Relaxed structures from a DFT study of an O vacancy in a stack of amorphous Ta2O5 between TiN(001) electrodes with 5.2 more O per nm²

They can include metastable forms and reference structures, such as a clean host or a free molecule. Learned potentials proposed many of the starting structures, and made any amorphous part.

A periodic cell (N65O111Ta40Ti65), relaxed in r2SCAN:
281
Lattice="10.79 0 0 0 10.79 0 -1.1909 1.031 29.9205" pbc="T T T"
Ti 9.587 1.353 0.023
Ti 10.387 7.915 -0.003
Ti 7.067 2.912 0.05
Ti 0.548 3.791 0.085
Ti 6.294 7.156 0.084
Ti 1.279 10.441 0.101
N 5.006 2.533 0.246
N 2.554 4.217 0.203
N 0.035 5.885 0.24
N 4.168 6.734 0.243
N 8.348 7.517 0.229
N 7.503 0.878 0.284
N 0.91 1.733 0.279
N 9.161 3.346 0.295
N 6.716 5.005 0.275
N 1.736 8.388 0.27
N 5.885 9.215 0.263
N 10.005 10.022 0.28
N 3.35 0.095 0.367
Ti 5.443 0.474 0.371
N 5.441 0.482 2.312
N 9.595 1.31 2.32
Ti 0.886 1.734 2.334
Ti 4.98 2.595 2.339
N 7.092 2.962 2.31
Ti 9.177 3.401 2.33
N 0.464 3.808 2.283
Ti 2.546 4.213 2.306
N 4.608 4.636 2.288
Ti 6.694 5.045 2.303
N 8.762 5.452 2.313
Ti 0.035 5.879 2.294
N 2.115 6.289 2.294
Ti 4.176 6.698 2.286
N 6.268 7.107 2.275
Ti 8.351 7.518 2.313
N 10.42 7.941 2.286
Ti 1.725 8.352 2.311
N 3.78 8.778 2.315
N 7.931 9.601 2.3
Ti 10.005 10.009 2.324
N 1.277 10.435 2.295
Ti 7.554 0.889 2.364
N 2.949 2.152 2.355
Ti 5.854 9.154 2.351
Ti 3.323 10.862 2.372
Ti 5.442 0.467 4.388
N 7.511 0.887 4.447
N 0.868 1.727 4.432
N 5.021 2.56 4.436
N 9.169 3.387 4.448
Ti 0.452 3.81 4.433
N 2.532 4.221 4.414
Ti 4.603 4.644 4.44
N 6.681 5.048 4.446
Ti 8.754 5.462 4.441
N 0.035 5.87 4.426
N 4.188 6.702 4.423
Ti 6.266 7.114 4.411
N 8.337 7.526 4.436
N 1.695 8.361 4.42
N 5.851 9.183 4.441
Ti 7.932 9.596 4.443
N 9.996 10.02 4.429
Ti 1.276 10.434 4.424
Ti 9.578 1.308 4.464
Ti 2.949 2.154 4.499
Ti 7.09 2.976 4.5
Ti 2.11 6.288 4.456
Ti 10.411 7.932 4.451
Ti 3.766 8.765 4.463
N 3.355 10.851 4.46
Ti 7.489 0.855 6.533
Ti 0.847 1.701 6.532
Ti 5.025 2.56 6.545
Ti 2.516 4.235 6.522
Ti 4.223 6.694 6.533
Ti 1.688 8.374 6.521
Ti 5.85 9.176 6.547
Ti 10.001 10.014 6.526
Ti 3.37 10.844 6.54
N 5.435 0.473 6.562
N 9.565 1.311 6.596
N 2.946 2.142 6.588
N 7.097 2.977 6.611
Ti 9.178 3.423 6.566
N 0.447 3.799 6.606
N 4.612 4.634 6.591
Ti 6.691 5.093 6.574
N 8.741 5.462 6.589
Ti -0.01 5.859 6.553
N 2.104 6.289 6.58
N 6.256 7.117 6.577
Ti 8.299 7.512 6.577
N 10.398 7.941 6.58
N 3.766 8.769 6.584
N 7.921 9.598 6.588
N 1.28 10.437 6.589
N 0.861 1.703 8.549
N 7.478 0.897 8.643
Ti 2.995 2.165 8.56
N 5.033 2.53 8.64
Ti 7.069 2.967 8.582
N 2.537 4.207 8.569
N 0.017 5.839 8.622
N 4.182 6.705 8.634
N 8.301 7.52 8.634
N 1.657 8.368 8.563
N 5.83 9.185 8.566
N 10.009 10.021 8.601
N 3.358 10.893 8.613
Ti 9.544 1.272 8.725
N 9.155 3.409 8.7
N 6.686 5.057 8.716
Ti 2.097 6.248 8.719
Ti -0.34 7.988 8.7
Ti 3.705 8.732 8.71
Ti 0.467 3.774 8.823
Ti 5.452 0.422 8.939
Ti 4.595 4.652 8.875
Ti 7.931 9.602 8.877
Ti 1.274 10.516 8.899
Ti 8.749 5.499 9.095
Ti 6.205 7.181 9.055
O 3.345 8.969 10.535
O 9.675 1.083 10.623
O 2.052 6.176 10.605
O -0.418 7.967 10.575
O 0.862 3.371 10.654
O 4.446 4.439 10.668
O 7.745 9.589 10.677
O 5.279 10.834 10.7
O 1.516 10.994 10.743
O 6.066 7.568 10.798
O 8.879 5.737 10.906
O 3.567 1.776 11.396
Ta 3.439 10.546 11.487
Ta 0.217 1.863 11.592
O 6.463 3.067 11.823
Ta 9.719 7.186 12.071
Ta 6.637 8.964 12.11
Ta 4.418 3.3 12.204
O 9.674 3.048 12.394
Ta 1.995 5.733 12.359
O 2.663 4.032 12.734
O 8.117 7.916 12.75
O 4.728 9.505 12.689
Ta 7.929 3.537 12.878
O 0.183 5.926 12.856
O -0.066 8.611 13.038
O 3.036 7.028 13.129
O 0.835 1.017 13.168
O 2.547 9.96 13.203
O 7.052 10.532 13.203
O 5.036 4.892 13.318
O 7.66 5.222 13.626
O 5.767 7.667 13.672
O 4.587 2.276 13.921
Ta 0.66 10.017 14.004
O 9.57 10.725 14.106
Ta 3.839 8.531 14.19
O 7.766 2.36 14.266
Ta 5.963 5.923 14.52
Ta 7.915 11.227 14.735
O 1.824 8.442 14.963
O 4.426 6.87 15.516
O 4.359 9.718 15.545
Ta 4.859 2.575 15.729
O 5.886 4.128 15.703
O 7.464 9.605 15.708
O 6.134 1.001 15.823
O 9.89 7.951 15.883
O 0.588 10.411 15.886
O 3.191 3.437 16.035
O 7.285 6.384 16.006
O 1.082 5.789 16.223
O 8.983 1.023 16.529
O 0.681 2.69 16.54
Ta 0.959 7.605 16.552
Ta 8.163 8.109 16.644
Ta 0.179 1.036 17.109
Ta 1.91 4.243 17.226
Ta 5.423 10.35 17.15
O 5.873 8.467 17.302
O 4.307 1.407 17.391
O 2.672 8.004 17.354
O 7.802 3.287 17.567
Ta 4.306 7.018 17.569
Ta 7.32 5.125 17.805
O 5.545 5.555 17.82
O 3.086 5.52 17.878
O 8.605 6.562 18.018
O 8.716 9.046 18.129
O 1.662 11.282 18.166
O 6.835 11.098 18.26
Ta 8.192 1.606 18.359
O 0.288 7.733 18.369
O 4.139 10.123 18.641
O 2.583 2.999 18.713
O 0.556 4.427 18.666
O 10.018 1.264 18.78
Ta 3.187 1.141 19.14
O 4.6 7.598 19.313
Ta 9.515 7.744 19.504
O 7.306 5.043 19.647
O 8.059 2.304 20.12
O 7.508 7.91 20.196
Ta 1.215 3.665 20.253
Ta 3.631 8.865 20.345
O 4.704 1.326 20.363
O 2.534 10.464 20.643
O 1.913 1.892 20.72
O 9.376 6.332 20.666
O 2.422 4.849 20.917
O 9.704 9.122 20.862
O -0.439 3.49 21.181
Ta 7.277 6.272 21.248
O 2.724 7.504 21.158
O 7.051 10.602 21.164
O 5.394 5.974 21.389
O 4.806 9.298 21.662
Ta 8.542 3.1 21.813
Ta 8.096 9.226 21.857
Ta 5.644 0.898 22.003
Ta 3.602 5.923 22.164
O 6.718 2.319 22.344
O 7.966 4.777 22.323
Ta 2.053 11.546 22.414
O 7.465 7.607 22.68
O 3.965 1.469 22.91
O 0.393 11.073 23.038
O 3.983 4.351 23.141
O 1.829 5.955 23.204
O 9.192 2.19 23.309
O 1.782 2.457 23.305
O 8.763 10.128 23.346
O 4.222 7.296 23.381
O 2.817 9.998 23.44
O 5.791 10.447 23.582
Ta 4.42 9.152 23.78
Ta 3.309 2.963 24.344
Ta 9.688 11.488 24.395
Ta 1.358 5.911 24.941
O 0.415 7.63 24.983
O 5.141 3.055 25.259
O 2.416 4.268 25.333
O -0.283 5.05 25.429
O 0.285 1.367 25.553
O 4.563 8.755 25.622
O 8.34 1.245 25.743
O 2.993 1.476 25.673
O 7.833 4.267 25.838
O 9.542 10.002 25.858
O 5.447 5.928 25.952
O 2.608 6.887 26.007
Ta 6.054 4.19 26.343
O 1.297 9.831 26.305
O 9.174 7.211 26.402
Ta -0.103 8.566 26.51
Ta 9.13 5.421 26.699
Ta 4.292 7.19 26.731
Ta 1.657 11.672 26.817
Ta 8.757 11.195 27.399
O 1.841 2.522 28.026
O 7.578 5.986 28.035
O 0.74 7.613 28.03
O 5.791 3.728 28.108
O 3.638 5.862 28.116
O 9.312 9.249 28.136
O 7.03 10.709 28.08
O -0.117 11.464 28.12
O 8.492 2.193 28.182
O -0.691 4.825 28.17
O 5.004 8.141 28.189
O 2.692 10.541 28.18
Ti 1.788 3.065 29.702
Ti 7.549 6.381 29.743
Ti 3.412 5.659 29.849
Ti 0.941 7.398 29.795
Ti 2.619 9.917 29.817
Ti 6.724 10.655 29.875
